Relaxed structures: R-3c Cr2O3(01-12) on F-43m SiC(110)

3 cells of Cr2O3(01-12) on 6 of SiC(110), with [01-1-1] along [1-1-2]; the film is strained by +1.6% and −0.7% in the plane and −0.4% along its normal. The learned potential PET-MAD placed the film on the substrate, for up to three pairs of terminations. DFT then relaxed up to 6 Å on each side of the interface, with the rest of the substrate held and the rest of the film rigid, and the same atoms of each slab alone.

The interface (72 C, 60 Cr, 90 O and 72 Si atoms), relaxed in r2SCAN+rVV10:
294
Lattice="3.0762 4.3503 0 -12.3046 8.7007 0 0 0 50.4" pbc="T T F"
C -0.002 1.129 7.553
C -6.155 5.48 7.553
C -3.079 5.479 7.553
C -0.002 5.479 7.553
C -9.231 9.83 7.553
C -6.155 9.83 7.553
Si -1.542 1.952 7.791
Si -7.694 6.303 7.791
Si -4.618 6.303 7.791
Si -1.542 6.303 7.791
Si -10.77 10.653 7.791
Si -7.694 10.653 7.791
Si -0.001 0.003 9.022
Si -6.154 4.353 9.022
Si -3.077 4.353 9.022
Si -0.001 4.353 9.022
Si -9.23 8.703 9.022
Si -6.154 8.703 9.022
C -4.616 3.291 9.06
C -1.54 3.291 9.06
C 1.536 3.291 9.06
C -10.768 7.641 9.06
C -7.692 7.641 9.06
C -4.616 7.641 9.06
C -0.002 1.085 10.604
Si -1.539 2.173 10.631
Si 1.537 2.173 10.631
C -6.154 5.435 10.604
C -3.078 5.435 10.604
C -0.002 5.435 10.604
Si -7.692 6.523 10.631
Si -4.616 6.523 10.631
Si -1.539 6.523 10.631
C -9.23 9.785 10.604
C -6.154 9.785 10.604
Si -7.692 10.873 10.631
Si -0.001 0.003 12.145
C -4.616 3.267 12.149
C -1.54 3.267 12.149
C 1.536 3.267 12.149
Si -6.153 4.353 12.145
Si -3.077 4.353 12.145
Si -0.001 4.353 12.145
C -10.768 7.617 12.149
C -7.692 7.617 12.149
C -4.616 7.617 12.149
Si -9.229 8.703 12.145
Si -6.153 8.703 12.145
C 0 1.088 13.684
Si -1.538 2.175 13.684
Si 1.538 2.175 13.684
C -6.152 5.438 13.684
C -3.076 5.438 13.684
C 0 5.438 13.684
Si -7.69 6.526 13.684
Si -4.614 6.526 13.684
Si -1.538 6.526 13.684
C -9.229 9.788 13.684
C -6.152 9.788 13.684
Si -7.69 10.876 13.684
Si 0 0 15.222
C -4.614 3.263 15.222
C -1.538 3.263 15.222
C 1.538 3.263 15.222
Si -6.152 4.35 15.222
Si -3.076 4.35 15.222
Si 0 4.35 15.222
C -10.767 7.613 15.222
C -7.69 7.613 15.222
C -4.614 7.613 15.222
Si -9.229 8.701 15.222
Si -6.152 8.701 15.222
C 0 1.088 16.76
Si -1.538 2.175 16.76
Si 1.538 2.175 16.76
C -6.152 5.438 16.76
C -3.076 5.438 16.76
C 0 5.438 16.76
Si -7.69 6.526 16.76
Si -4.614 6.526 16.76
Si -1.538 6.526 16.76
C -9.229 9.788 16.76
C -6.152 9.788 16.76
Si -7.69 10.876 16.76
Si 0 0 18.298
C -4.614 3.263 18.298
C -1.538 3.263 18.298
C 1.538 3.263 18.298
Si -6.152 4.35 18.298
Si -3.076 4.35 18.298
Si 0 4.35 18.298
C -10.767 7.613 18.298
C -7.69 7.613 18.298
C -4.614 7.613 18.298
Si -9.229 8.701 18.298
Si -6.152 8.701 18.298
C 0.003 1.084 19.831
Si -1.535 2.178 19.819
Si 1.535 2.175 19.848
C -6.153 5.443 19.826
C 0.006 5.447 19.826
C -3.064 5.459 19.83
Si -7.702 6.512 19.831
Si -4.61 6.527 19.833
C -6.163 9.772 19.841
Si -7.701 10.86 19.846
Si -1.525 6.545 19.851
C -9.243 9.773 19.872
C -1.522 3.28 21.323
C -4.584 3.316 21.391
C 1.544 3.27 21.4
Si -6.152 4.358 21.359
Si -3.035 4.391 21.367
Si -0.002 4.372 21.363
C -7.729 7.584 21.375
C -4.608 7.603 21.373
Si -9.255 8.666 21.424
Si -6.172 8.652 21.363
C -7.705 11.916 21.399
Si -9.218 13.034 21.357
Si -1.506 2.186 22.844
C 0.022 1.097 22.86
C -6.184 5.486 22.867
C -2.986 5.518 22.906
C 0.02 5.498 22.875
Si -7.763 6.464 22.896
Si -4.585 6.496 22.918
C -6.208 9.7 22.93
Si -10.756 10.852 22.932
Si -1.49 6.651 22.997
C -9.257 9.728 23.03
Si -7.717 10.808 22.96
C -1.472 3.237 24.32
Si -6.231 4.407 24.344
Si -6.225 8.46 24.336
Si -12.225 8.683 24.318
C 1.592 3.312 24.424
Si 0.023 4.344 24.355
Si -2.918 4.381 24.358
C -7.793 7.494 24.442
C -4.596 7.595 24.383
C -4.603 3.589 24.459
C -7.738 11.871 24.468
Si -9.273 8.567 24.579
O 0.177 0.675 25.802
O 1.772 2.718 25.762
O -6.773 5.267 25.807
Cr -1.418 1.829 25.884
O -2.639 5.116 25.915
O -6.162 9.074 25.908
Cr -8.287 6.484 26.237
O -9.046 9.216 26.226
Cr -8.707 11.148 26.218
O -3.245 2.464 26.339
Cr -4.578 7.832 26.437
Cr -4.242 4.04 26.504
Cr -0.712 4.97 26.608
O -6.912 11.05 27.137
O -0.792 3.116 27.213
O -4.778 6.033 27.172
O -2.827 7.819 27.283
O 1.093 5.023 27.357
Cr 1.142 3.153 27.739
Cr -6.981 9.121 27.715
Cr -6.423 5.378 27.819
Cr -10.685 8.476 27.798
Cr -2.965 6.008 27.906
O -7.378 7.186 27.983
Cr -2.478 2.432 28.077
O -5.12 8.794 28.224
O -9.184 11.69 28.161
O 0.912 1.344 28.36
O -3.365 4.149 28.353
O -1.126 5.792 28.433
O -7.688 9.455 29.527
O 0.546 3.627 29.623
O -5.905 4.957 29.639
O -9.992 7.885 29.557
O -3.598 6.555 29.653
O -1.744 1.982 29.761
Cr -8.074 7.552 29.953
Cr -4.505 8.277 30.037
Cr -8.592 11.181 29.996
Cr 0.178 1.725 30.07
Cr -3.993 4.619 30.094
Cr -0.389 5.304 30.11
O -6.204 7.568 30.705
O -5.102 10.072 30.722
O -2.101 4.659 30.779
O -0.994 7.14 30.785
O -10.241 10.47 30.782
O -9.178 12.934 30.75
Cr -2.181 2.837 31.438
Cr -6.283 5.737 31.438
Cr -10.384 8.638 31.438
Cr 1.401 3.566 31.455
Cr -2.7 6.466 31.455
Cr -6.802 9.366 31.455
O -0.247 2.49 31.858
O 0.497 5.234 31.861
O -4.349 5.391 31.858
O -3.604 8.134 31.861
O -8.45 8.291 31.858
O -7.706 11.034 31.861
O -2.796 3.224 33.248
O -6.898 6.124 33.248
O -10.999 9.024 33.248
O 2.05 3.066 33.251
O -2.052 5.967 33.251
O -6.153 8.867 33.251
Cr 0.403 1.993 33.652
Cr -3.699 4.893 33.652
Cr -0.118 5.621 33.671
Cr -7.801 7.793 33.652
Cr -4.219 8.521 33.671
Cr -8.321 11.421 33.671
O -1.306 1.334 34.357
O -0.249 3.827 34.361
O -5.408 4.234 34.357
O -4.351 6.727 34.361
O -9.509 7.134 34.357
O -8.452 9.627 34.361
Cr 1.639 3.89 35.048
Cr -2.462 6.791 35.048
Cr -6.564 9.691 35.048
Cr -1.956 3.169 35.066
Cr -6.057 6.069 35.066
Cr -10.159 8.969 35.066
O 1.242 1.937 35.471
O -2.86 4.837 35.471
O -0.528 6.444 35.468
O -6.961 7.737 35.471
O -4.63 9.344 35.468
O -8.731 12.244 35.468
O -1.307 2.669 36.861
O 1.024 4.277 36.858
O -5.409 5.57 36.861
O -3.077 7.177 36.858
O -9.51 8.47 36.861
O -7.179 10.078 36.858
Cr 0.627 2.323 37.281
Cr -3.475 5.224 37.281
Cr 0.122 5.946 37.263
Cr -7.576 8.124 37.281
Cr -3.98 8.846 37.263
Cr -8.081 11.746 37.263
O -3.606 3.43 37.971
O -1.587 5.287 37.968
O -7.707 6.33 37.971
O -5.689 8.187 37.968
O -11.809 9.23 37.971
O -9.79 11.087 37.968
Cr -1.62 3.53 38.713
Cr 1.962 4.254 38.726
Cr -5.722 6.43 38.713
Cr -2.14 7.154 38.726
Cr -9.823 9.33 38.713
Cr -6.241 10.054 38.726
O -2.095 1.526 39.114
O 0.231 3.149 39.114
O -6.197 4.426 39.114
O -3.87 6.049 39.114
O -10.298 7.326 39.114
O -7.972 8.949 39.114
O 2.523 3.683 40.449
O -2.348 3.867 40.441
O -1.578 6.583 40.449
O -6.45 6.767 40.441
O -5.68 9.483 40.449
O -10.551 9.668 40.441
Cr 0.742 2.591 40.892
Cr -3.359 5.492 40.892
Cr 0.292 6.173 40.891
Cr -7.461 8.392 40.892
Cr -3.81 9.073 40.891
Cr -7.911 11.973 40.891
O -0.882 1.904 41.698
O 0.186 4.413 41.7
O -4.983 4.804 41.698
O -3.916 7.314 41.7
O -9.085 7.704 41.698
O -8.017 10.214 41.7
Cr -1.588 3.888 42.245
Cr 2.29 4.408 42.248
Cr -5.689 6.788 42.245
Cr -1.812 7.309 42.248
Cr -9.791 9.688 42.245
Cr -5.913 10.209 42.248
O 1.725 2.629 42.671
O -3.075 2.763 42.669
O -2.377 5.53 42.671
O -7.177 5.664 42.669
O -6.478 8.43 42.671
O -11.278 8.564 42.669

The strained slab of R-3c Cr2O3(01-12) alone (60 Cr and 90 O atoms), relaxed in r2SCAN+rVV10:
150
Lattice="3.0762 4.3503 0 -12.3046 8.7007 0 0 0 30.24" pbc="T T F"
O -3.2 2.466 6.843
O -2.402 5.166 6.844
O -7.302 5.366 6.843
O -6.504 8.066 6.844
O -11.403 8.267 6.843
O -10.605 10.966 6.844
Cr 0.123 1.228 7.289
Cr -3.979 4.129 7.289
Cr -0.576 4.986 7.292
Cr -8.08 7.029 7.289
Cr -4.678 7.886 7.292
Cr -8.779 10.786 7.292
O -0.577 3.076 7.841
O 1.4 4.941 7.842
O -4.678 5.976 7.841
O -2.702 7.841 7.841
O -8.78 8.877 7.841
O -6.804 10.742 7.842
Cr -2.258 2.379 8.565
Cr 1.302 3.124 8.567
Cr -6.36 5.279 8.565
Cr -2.799 6.024 8.567
Cr -10.461 8.179 8.565
Cr -6.901 8.924 8.567
O -3.197 4.077 9.033
O -0.884 5.706 9.038
O -7.299 6.978 9.033
O -4.986 8.606 9.038
O -11.4 9.878 9.033
O -9.087 11.506 9.038
O -1.641 1.924 10.397
O 0.664 3.555 10.399
O -5.743 4.824 10.397
O -3.438 6.456 10.399
O -9.844 7.724 10.397
O -7.539 9.356 10.399
Cr 0.253 1.625 10.82
Cr -3.849 4.526 10.82
Cr -0.244 5.238 10.823
Cr -7.95 7.426 10.82
Cr -4.345 8.138 10.823
Cr -8.447 11.038 10.823
O -1.947 4.554 11.513
O -0.853 7.04 11.516
O -6.048 7.454 11.513
O -4.955 9.941 11.517
O -10.15 10.354 11.513
O -9.056 12.841 11.516
Cr -2.043 2.728 12.199
Cr 1.539 3.457 12.216
Cr -6.145 5.629 12.199
Cr -2.562 6.357 12.216
Cr -10.247 8.529 12.199
Cr -6.664 9.258 12.216
O -0.109 2.381 12.618
O 0.635 5.125 12.621
O -4.211 5.282 12.618
O -3.467 8.025 12.621
O -8.312 8.182 12.618
O -7.568 10.925 12.621
O -2.659 3.115 14.008
O -1.914 5.858 14.011
O -6.76 6.015 14.008
O -6.015 8.758 14.011
O -10.862 8.915 14.008
O -10.117 11.658 14.011
Cr 0.54 1.884 14.413
Cr -3.561 4.784 14.413
Cr 0.02 5.512 14.432
Cr -7.663 7.684 14.413
Cr -4.082 8.412 14.432
Cr -8.183 11.312 14.432
O -1.168 1.225 15.118
O -0.111 3.718 15.121
O -5.27 4.125 15.118
O -4.213 6.618 15.121
O -9.371 7.025 15.118
O -8.314 9.518 15.121
Cr -1.818 3.06 15.826
Cr 1.777 3.782 15.809
Cr -5.919 5.96 15.826
Cr -2.324 6.682 15.809
Cr -10.021 8.861 15.826
Cr -6.426 9.582 15.809
O -2.722 4.728 16.232
O -0.39 6.335 16.228
O -6.823 7.628 16.232
O -4.492 9.235 16.228
O -10.925 10.529 16.232
O -8.593 12.135 16.228
O -1.169 2.561 17.621
O 1.162 4.168 17.619
O -5.271 5.461 17.621
O -2.939 7.068 17.619
O -9.372 8.361 17.621
O -7.041 9.969 17.619
Cr 0.765 2.215 18.042
Cr -3.337 5.115 18.042
Cr 0.26 5.837 18.023
Cr -7.438 8.015 18.042
Cr -3.842 8.737 18.023
Cr -7.943 11.638 18.023
O -3.468 3.321 18.732
O -1.449 5.178 18.728
O -7.57 6.221 18.732
O -5.551 8.078 18.728
O -11.671 9.121 18.732
O -9.652 10.979 18.728
Cr -1.482 3.421 19.474
Cr 2.1 4.145 19.486
Cr -5.584 6.321 19.474
Cr -2.002 7.045 19.486
Cr -9.685 9.221 19.474
Cr -6.103 9.945 19.486
O -1.957 1.417 19.874
O 0.369 3.04 19.875
O -6.059 4.317 19.874
O -3.732 5.94 19.875
O -10.161 7.218 19.874
O -7.834 8.84 19.875
O -2.21 3.758 21.201
O -1.441 6.474 21.21
O -6.312 6.659 21.201
O -5.542 9.374 21.21
O -10.413 9.559 21.201
O -9.644 12.274 21.21
Cr 0.88 2.483 21.652
Cr -3.222 5.383 21.652
Cr 0.43 6.064 21.652
Cr -7.323 8.283 21.652
Cr -3.672 8.964 21.652
Cr -7.773 11.864 21.652
O -0.744 1.795 22.458
O 0.324 4.304 22.461
O -4.845 4.695 22.458
O -3.778 7.205 22.461
O -8.947 7.595 22.458
O -7.879 10.105 22.461
Cr -1.45 3.779 23.005
Cr 2.428 4.3 23.008
Cr -5.551 6.68 23.005
Cr -1.674 7.2 23.008
Cr -9.653 9.58 23.005
Cr -5.775 10.1 23.008
O -2.937 2.655 23.429
O -2.239 5.421 23.431
O -7.039 5.555 23.429
O -6.34 8.321 23.431
O -11.14 8.455 23.429
O -10.442 11.221 23.431
